Relaxed structures from a DFT study of Re on W's site in WSe2 (P63/mmc); 2H polytype, at the measured lattice

They can include metastable forms, forms that only their symmetry keeps from distorting, and reference structures, such as a clean host or a free molecule. Many lattices were held, and may come from another functional. Learned potentials proposed many of the starting structures, and made any amorphous part.

A supercell with the defect (1 Re, 80 Se and 39 W atoms, charge +1), relaxed in r2SCAN:
120
Lattice="6.564 -11.3692 0 3.282 0 12.96 -11.487 -8.5269 0" pbc="T T T"
Se -3.282 -18.949 1.571
Se -4.924 -16.107 1.572
Se -1.642 -16.107 1.571
Se -6.565 -13.264 1.571
Se -3.283 -13.265 1.571
Se -0.001 -13.265 1.572
Se 3.281 -13.264 1.572
Se -8.206 -10.421 1.571
Se -4.923 -10.422 1.571
Se -1.642 -10.423 1.571
Se 1.639 -10.423 1.572
Se 4.921 -10.423 1.572
Se -6.565 -7.579 1.571
Se -3.283 -7.58 1.572
Se -0.001 -7.581 1.572
Se 3.281 -7.58 1.571
Se -4.924 -4.737 1.572
Se -1.641 -4.738 1.572
Se 1.639 -4.738 1.572
Se -0.001 -1.895 1.574
W -4.924 -18.002 3.24
W -1.641 -18.001 3.24
W -6.565 -15.159 3.24
W -3.283 -15.159 3.24
W 0 -15.159 3.24
W -8.206 -12.317 3.239
W -4.924 -12.316 3.24
W -1.642 -12.317 3.24
W 1.64 -12.317 3.24
W 4.922 -12.317 3.241
W -9.846 -9.474 3.24
W -6.564 -9.474 3.239
W -3.282 -9.474 3.24
W -0.001 -9.475 3.24
W 3.281 -9.475 3.24
W -4.923 -6.632 3.24
W -1.641 -6.632 3.24
W 1.64 -6.633 3.24
W -3.282 -3.79 3.24
W -0.001 -3.79 3.241
Se -3.283 -18.949 4.908
Se -4.924 -16.107 4.908
Se -1.641 -16.106 4.908
Se -6.565 -13.265 4.908
Se -3.283 -13.264 4.908
Se -0.001 -13.264 4.909
Se 3.281 -13.264 4.909
Se -8.205 -10.422 4.906
Se -4.923 -10.421 4.908
Se -1.642 -10.422 4.909
Se 1.64 -10.422 4.909
Se 4.922 -10.422 4.909
Se -6.564 -7.58 4.908
Se -3.283 -7.58 4.908
Se 0 -7.58 4.909
Se 3.281 -7.58 4.908
Se -4.923 -4.737 4.908
Se -1.642 -4.737 4.909
Se 1.642 -4.738 4.908
Se 0 -1.895 4.909
Se -1.635 -18.002 8.049
Se -3.275 -15.158 8.05
Se 0.006 -15.159 8.05
Se -4.918 -12.315 8.049
Se -1.635 -12.316 8.05
Se 4.93 -12.315 8.049
Se -3.278 -9.473 8.049
Se 6.569 -9.474 8.05
Se -4.917 -6.634 8.049
Se -1.635 -6.631 8.05
Se 1.649 -6.632 8.049
Se 4.929 -6.632 8.05
Se 0.007 -3.789 8.05
Se 3.287 -15.16 8.05
Se 1.648 -12.317 8.051
Se -6.571 -9.481 8.061
Se 0.005 -9.473 8.051
Se 3.287 -9.474 8.05
Se 3.288 -3.776 8.062
Se 1.658 -0.953 8.062
W -1.635 -16.107 9.72
W 1.645 -16.109 9.72
W -3.277 -13.263 9.72
W 0.006 -13.264 9.72
W 3.291 -13.265 9.72
W -4.92 -10.419 9.72
W -1.639 -10.422 9.72
W 1.647 -10.422 9.72
W 4.93 -10.421 9.719
W 8.211 -10.424 9.719
W -6.558 -7.583 9.72
W -3.277 -7.58 9.72
W 0.006 -7.576 9.72
W 3.289 -7.579 9.72
W 6.573 -7.578 9.72
W -1.635 -4.737 9.72
W 1.651 -4.736 9.72
W 4.927 -4.736 9.72
W 0.009 -1.892 9.72
Re 3.288 -1.895 9.719
Se -1.635 -18.002 11.39
Se -3.274 -15.158 11.39
Se 0.006 -15.159 11.39
Se 3.288 -15.16 11.389
Se -4.917 -12.316 11.39
Se -1.635 -12.316 11.39
Se 1.648 -12.316 11.389
Se 4.931 -12.315 11.391
Se -6.57 -9.481 11.378
Se -3.277 -9.472 11.391
Se 0.005 -9.473 11.388
Se 3.288 -9.474 11.39
Se 6.57 -9.474 11.39
Se -4.916 -6.634 11.39
Se -1.634 -6.631 11.39
Se 1.65 -6.631 11.391
Se 4.929 -6.632 11.39
Se 0.007 -3.789 11.39
Se 3.288 -3.776 11.378
Se 1.659 -0.954 11.377
